Relaxed structures: R-3m GaGeTe(0001) on P-3c1 Mg4Nb2O9(0001)

7 cells of GaGeTe(0001) on 4 of Mg4Nb2O9(0001), with [1-540] along [11-20]; the film is strained by −4.2% and −4.2% in the plane and +2.5% along its normal. The learned potential PET-MAD placed the film on the substrate, for up to three pairs of terminations. DFT then relaxed up to 6 Å on each side of the interface, with the rest of the substrate held and the rest of the film rigid, and the same atoms of each slab alone.

The interface (28 Ga, 28 Ge, 48 Mg, 24 Nb, 108 O and 28 Te atoms), relaxed in r2SCAN+rVV10:
264
Lattice="10.2757 0 0 -5.1378 8.899 0 0 0 56" pbc="T T F"
Mg -0.002 2.964 6.676
Mg 5.136 2.964 6.676
Mg -2.571 7.414 6.676
Mg 2.567 7.414 6.676
O 1.679 0.129 7.024
O 6.816 0.129 7.024
O 4.184 1.386 7.021
O 9.321 1.386 7.021
O 1.841 2.925 7.025
O 6.979 2.925 7.025
O -0.89 4.578 7.024
O 4.247 4.578 7.024
O 1.615 5.835 7.021
O 6.753 5.835 7.021
O -0.728 7.375 7.025
O 4.41 7.375 7.025
Nb 2.567 4.447 7.839
Nb 7.705 4.447 7.839
Nb -0.002 8.896 7.839
Nb 5.136 8.896 7.839
Mg 2.568 1.481 8.41
Mg 7.705 1.481 8.41
Mg -0.001 5.93 8.41
Mg 5.137 5.93 8.41
O 0.744 1.305 9.337
O 5.882 1.305 9.337
O -1.814 3.15 9.34
O 3.324 3.15 9.34
O 1.064 4.442 9.338
O 6.201 4.442 9.338
O -1.825 5.754 9.337
O 3.313 5.754 9.337
O -4.383 7.6 9.34
O 0.755 7.6 9.34
O -1.505 8.891 9.338
O 3.633 8.891 9.338
Mg -0.001 2.966 10.204
Mg 5.137 2.966 10.204
Mg -2.57 7.416 10.204
Mg 2.568 7.416 10.204
Nb 0 0 10.847
Nb 5.138 0 10.847
Nb -2.569 4.449 10.847
Nb 2.569 4.449 10.847
O -0.747 1.55 11.659
O 4.391 1.55 11.659
O 1.6 3.028 11.659
O 6.738 3.028 11.659
O -0.853 4.321 11.659
O 4.285 4.321 11.659
O -3.316 5.999 11.659
O 1.822 5.999 11.659
O -0.969 7.477 11.659
O 4.169 7.477 11.659
O -3.422 8.771 11.659
O 1.716 8.771 11.659
Mg 2.569 1.483 12.607
Mg 7.707 1.483 12.607
Mg 0 5.933 12.607
Mg 5.138 5.933 12.607
Mg 0 2.966 13.063
Mg 5.138 2.966 13.063
Mg -2.569 7.416 13.063
Mg 2.569 7.416 13.063
O 3.422 0.128 14.012
O 8.56 0.128 14.012
O 0.969 1.422 14.012
O 6.107 1.422 14.012
O 3.316 2.9 14.012
O 8.454 2.9 14.012
O 0.853 4.578 14.012
O 5.991 4.578 14.012
O -1.6 5.871 14.012
O 3.538 5.871 14.012
O 0.747 7.349 14.012
O 5.885 7.349 14.012
Nb 0 0 14.811
Nb 5.138 0 14.811
Nb -2.569 4.449 14.811
Nb 2.569 4.449 14.811
Mg 2.569 1.483 15.503
Mg 7.707 1.483 15.503
Mg 0 5.933 15.503
Mg 5.138 5.933 15.503
O 1.491 0 16.32
O 6.629 0 16.32
O -0.746 1.291 16.32
O 4.392 1.291 16.32
O 1.823 3.158 16.32
O 6.961 3.158 16.32
O -1.078 4.449 16.32
O 4.06 4.449 16.32
O -3.314 5.741 16.32
O 1.823 5.741 16.32
O -0.746 7.608 16.32
O 4.392 7.608 16.32
Mg 0 2.966 17.137
Mg 5.138 2.966 17.137
Mg -2.569 7.416 17.137
Mg 2.569 7.416 17.137
Nb 0 0 17.828
Nb 5.138 0 17.828
Nb -2.569 4.449 17.828
Nb 2.569 4.449 17.828
O 0.747 1.55 18.628
O 5.885 1.55 18.628
O -1.6 3.028 18.628
O 3.538 3.028 18.628
O 0.853 4.321 18.628
O 5.991 4.321 18.628
O -1.822 5.999 18.628
O 3.316 5.999 18.628
O -4.169 7.477 18.628
O 0.969 7.477 18.628
O -1.716 8.771 18.628
O 3.422 8.771 18.628
Mg 2.569 1.483 19.577
Mg 7.707 1.483 19.577
Mg 0 5.933 19.577
Mg 5.138 5.933 19.577
Mg 0 2.966 20.033
Mg 5.138 2.966 20.033
Mg -2.569 7.416 20.033
Mg 2.569 7.416 20.033
O 1.716 0.128 20.981
O 6.853 0.128 20.981
O 4.169 1.422 20.981
O 9.307 1.422 20.981
O 1.822 2.9 20.981
O 6.96 2.9 20.981
O -0.853 4.578 20.981
O 4.285 4.578 20.981
O 1.6 5.871 20.981
O 6.738 5.871 20.981
O -0.747 7.349 20.981
O 4.391 7.349 20.981
Nb 0.024 0.004 21.809
Nb 2.569 4.449 21.793
Nb 7.692 4.468 21.809
Nb -0.009 8.877 21.809
Mg 7.707 1.483 22.274
Mg 2.577 1.504 22.451
Mg 0.014 5.915 22.451
Mg 5.116 5.929 22.452
O 3.654 0.024 23.28
O 0.754 1.291 23.286
O 3.336 3.156 23.296
O 1.066 4.432 23.297
O 6.212 4.457 23.286
O -1.805 5.723 23.28
O 3.305 5.759 23.296
O 0.741 7.6 23.286
O 5.86 7.601 23.279
O 8.695 0.087 23.38
O 6.004 1.325 23.381
O 8.422 3.037 23.381
Mg -2.568 7.416 24.229
Mg 0.021 2.962 24.269
Mg 5.131 2.985 24.269
Mg 2.556 7.399 24.269
Nb 2.569 4.449 24.798
Nb -2.562 4.465 24.831
Nb -5.127 8.886 24.83
Nb -0.016 8.895 24.831
Mg 7.707 1.483 24.9
O -0.742 1.494 25.597
O 4.365 1.516 25.615
O 1.626 3.057 25.621
O 6.784 3.06 25.597
O 4.246 4.328 25.62
O -0.869 4.361 25.615
O -3.312 5.99 25.583
O 1.836 5.961 25.621
O -0.962 7.485 25.585
O 4.213 7.469 25.613
O -3.432 8.773 25.582
O 1.666 8.793 25.597
Mg 2.544 1.481 26.104
Mg 5.152 5.91 26.103
Mg 0.012 5.955 26.105
Te 5.528 1.875 28.781
Te -1.091 3.148 28.78
Te 3.319 8.243 28.785
Te 2.586 4.422 28.897
Te 1.866 0.652 28.957
Te 6.213 5.682 28.956
Te -0.32 6.932 28.962
Ga -0.425 1.052 30.185
Ga 3.406 2.335 30.234
Ga 7.011 3.499 30.185
Ga 0.369 4.753 30.234
Ga 3.984 6.173 30.235
Ga -2.554 7.387 30.209
Ga 1.17 8.716 30.187
Ge -0.352 1.032 32.613
Ge 3.326 2.305 32.639
Ge 6.99 3.571 32.613
Ge 0.384 4.838 32.639
Ge 4.049 6.12 32.639
Ge -2.552 7.387 32.629
Ge 1.12 8.66 32.614
Ge 4.052 0.181 33.493
Ge 7.722 1.453 33.493
Ge 1.116 2.724 33.493
Ge 4.786 3.995 33.493
Ge -1.82 5.267 33.493
Ge 1.85 6.538 33.493
Ge 5.52 7.809 33.493
Ga 4.052 0.184 35.907
Ga 7.722 1.455 35.907
Ga 1.116 2.726 35.907
Ga 4.786 3.997 35.907
Ga -1.819 5.269 35.907
Ga 1.851 6.54 35.907
Ga 5.52 7.811 35.907
Te 1.85 0.608 37.248
Te 5.519 1.88 37.248
Te -1.086 3.151 37.248
Te 2.584 4.422 37.248
Te 6.254 5.694 37.248
Te -0.352 6.965 37.248
Te 3.318 8.236 37.248
Te 4.052 0.184 40.882
Te 7.722 1.456 40.882
Te 1.116 2.727 40.882
Te 4.786 3.998 40.882
Te -1.82 5.269 40.882
Te 1.85 6.541 40.882
Te 5.52 7.812 40.882
Ga 1.85 0.608 42.222
Ga 5.52 1.879 42.222
Ga -1.086 3.15 42.222
Ga 2.584 4.422 42.222
Ga 6.254 5.693 42.222
Ga -0.352 6.964 42.222
Ga 3.318 8.235 42.222
Ge 1.851 0.605 44.635
Ge 5.52 1.877 44.635
Ge -1.085 3.148 44.635
Ge 2.584 4.419 44.635
Ge 6.254 5.69 44.635
Ge -0.351 6.962 44.635
Ge 3.318 8.233 44.635
Ge -0.352 1.03 45.523
Ge 3.318 2.301 45.523
Ge 6.988 3.572 45.523
Ge 0.382 4.844 45.523
Ge 4.052 6.115 45.523
Ge -2.554 7.386 45.523
Ge 1.116 8.658 45.523
Ga -0.352 1.037 47.936
Ga 3.318 2.309 47.936
Ga 6.988 3.58 47.936
Ga 0.382 4.851 47.936
Ga 4.052 6.122 47.936
Ga -2.554 7.394 47.936
Ga 1.116 8.665 47.936
Te 4.052 0.191 49.276
Te 7.722 1.463 49.276
Te 1.116 2.734 49.276
Te 4.786 4.005 49.276
Te -1.82 5.277 49.276
Te 1.85 6.548 49.276
Te 5.52 7.819 49.276

The strained slab of R-3m GaGeTe(0001) alone (28 Ga, 28 Ge and 28 Te atoms), relaxed in r2SCAN+rVV10:
84
Lattice="10.2757 0 0 -5.1378 8.899 0 0 0 33.6" pbc="T T F"
Te 1.857 0.601 6.607
Te 5.527 1.873 6.607
Te -1.079 3.144 6.607
Te 2.591 4.415 6.607
Te 6.26 5.687 6.607
Te -0.345 6.958 6.607
Te 3.325 8.229 6.607
Ga -0.346 1.025 7.944
Ga 3.324 2.296 7.944
Ga 6.994 3.567 7.944
Ga 0.388 4.838 7.944
Ga 4.058 6.11 7.944
Ga -2.548 7.381 7.944
Ga 1.122 8.652 7.944
Ge -0.349 1.023 10.361
Ge 3.321 2.294 10.361
Ge 6.991 3.566 10.361
Ge 0.385 4.837 10.361
Ge 4.055 6.108 10.361
Ge -2.551 7.379 10.361
Ge 1.119 8.651 10.361
Ge 4.053 0.173 11.23
Ge 7.723 1.445 11.23
Ge 1.117 2.716 11.23
Ge 4.787 3.987 11.23
Ge -1.819 5.259 11.23
Ge 1.851 6.53 11.23
Ge 5.521 7.801 11.23
Ga 4.054 0.176 13.644
Ga 7.723 1.447 13.644
Ga 1.118 2.718 13.644
Ga 4.788 3.989 13.644
Ga -1.818 5.261 13.644
Ga 1.852 6.532 13.644
Ga 5.521 7.803 13.644
Te 1.851 0.6 14.984
Te 5.521 1.872 14.984
Te -1.085 3.143 14.984
Te 2.585 4.414 14.984
Te 6.255 5.686 14.984
Te -0.351 6.957 14.984
Te 3.319 8.228 14.984
Te 4.053 0.176 18.618
Te 7.723 1.448 18.618
Te 1.117 2.719 18.618
Te 4.787 3.99 18.618
Te -1.819 5.261 18.618
Te 1.851 6.533 18.618
Te 5.521 7.804 18.618
Ga 1.851 0.6 19.958
Ga 5.521 1.871 19.958
Ga -1.085 3.142 19.958
Ga 2.585 4.414 19.958
Ga 6.255 5.685 19.958
Ga -0.351 6.956 19.958
Ga 3.319 8.227 19.958
Ge 1.852 0.597 22.371
Ge 5.522 1.869 22.371
Ge -1.084 3.14 22.371
Ge 2.586 4.411 22.371
Ge 6.255 5.682 22.371
Ge -0.35 6.954 22.371
Ge 3.32 8.225 22.371
Ge -0.351 1.022 23.259
Ge 3.319 2.293 23.259
Ge 6.989 3.564 23.259
Ge 0.383 4.836 23.259
Ge 4.053 6.107 23.259
Ge -2.553 7.378 23.259
Ge 1.117 8.649 23.259
Ga -0.351 1.029 25.672
Ga 3.319 2.301 25.672
Ga 6.989 3.572 25.672
Ga 0.383 4.843 25.672
Ga 4.053 6.114 25.672
Ga -2.553 7.386 25.672
Ga 1.117 8.657 25.672
Te 4.053 0.183 27.012
Te 7.723 1.455 27.012
Te 1.117 2.726 27.012
Te 4.787 3.997 27.012
Te -1.819 5.269 27.012
Te 1.851 6.54 27.012
Te 5.521 7.811 27.012
